Relaxed crystal structures

SrV2F12 (P-4m2), relaxed in r2SCAN+rVV10:
{"group": "P-4m2", "cell": {"a": 5.224, "c": 8.035}, "sites": [["Sr", "1a", 0, 0, 0], ["V", "2g", 0, 0.5, 0.2717], ["F", "2g", 0, 0.5, 0.0329], ["F", "2g", 0, 0.5, 0.4843], ["F", "8l", 0.2343, 0.2582, 0.2469]]}

CsVF6 (R-3), relaxed in r2SCAN+rVV10:
{"group": "R-3", "cell": {"a": 7.583, "c": 7.742}, "sites": [["V", "3a", 0, 0, 0], ["Cs", "3b", 0, 0, 0.5], ["F", "18f", 0.166, 0.2087, 0.134]]}

ZrVF6 (Fm-3m), relaxed in r2SCAN+rVV10:
{"group": "Fm-3m", "cell": {"a": 8.118}, "sites": [["V", "4a", 0, 0, 0], ["Zr", "4b", 0.5, 0.5, 0.5], ["F", "24e", 0.252, 0, 0]]}

SrTa2F12 (P2/m), relaxed in r2SCAN+rVV10:
{"group": "P2/m", "cell": {"a": 6.387, "b": 5.861, "c": 7.145, "beta": 111.68}, "sites": [["Sr", "1a", 0, 0, 0], ["Ta", "1c", 0, 0, 0.5], ["Ta", "1e", 0.5, 0.5, 0], ["F", "2m", 0.303, 0, 0.6807], ["F", "2n", 0.3279, 0.5, 0.723], ["F", "4o", 0.0653, 0.2187, 0.3291], ["F", "4o", 0.3071, 0.2699, 0.0412]]}

CaTa2F12 (P2/m), relaxed in r2SCAN+rVV10:
{"group": "P2/m", "cell": {"a": 6.217, "b": 5.62, "c": 6.913, "beta": 108.76}, "sites": [["Ca", "1a", 0, 0, 0], ["Ta", "1c", 0, 0, 0.5], ["Ta", "1e", 0.5, 0.5, 0], ["F", "2m", 0.3093, 0, 0.6596], ["F", "2n", 0.3453, 0.5, 0.7184], ["F", "4o", 0.0561, 0.2259, 0.3133], ["F", "4o", 0.2982, 0.2586, 0.0382]]}

SrSnF6 (R-3), relaxed in r2SCAN+rVV10:
{"group": "R-3", "cell": {"a": 5.317, "c": 15.83}, "sites": [["Sn", "3a", 0, 0, 0], ["Sr", "3b", 0, 0, 0.5], ["F", "18f", 0.3046, 0.2926, 0.0737]]}

SrTiF6 (R-3), relaxed in r2SCAN+rVV10:
{"group": "R-3", "cell": {"a": 5.244, "c": 15.101}, "sites": [["Ti", "3a", 0, 0, 0], ["Sr", "3b", 0, 0, 0.5], ["F", "18f", 0.3002, 0.2769, 0.0724]]}

SrPbF6 (R-3), relaxed in r2SCAN+rVV10:
{"group": "R-3", "cell": {"a": 5.327, "c": 16.445}, "sites": [["Pb", "3a", 0, 0, 0], ["Sr", "3b", 0, 0, 0.5], ["F", "18f", 0.3175, 0.303, 0.0758]]}
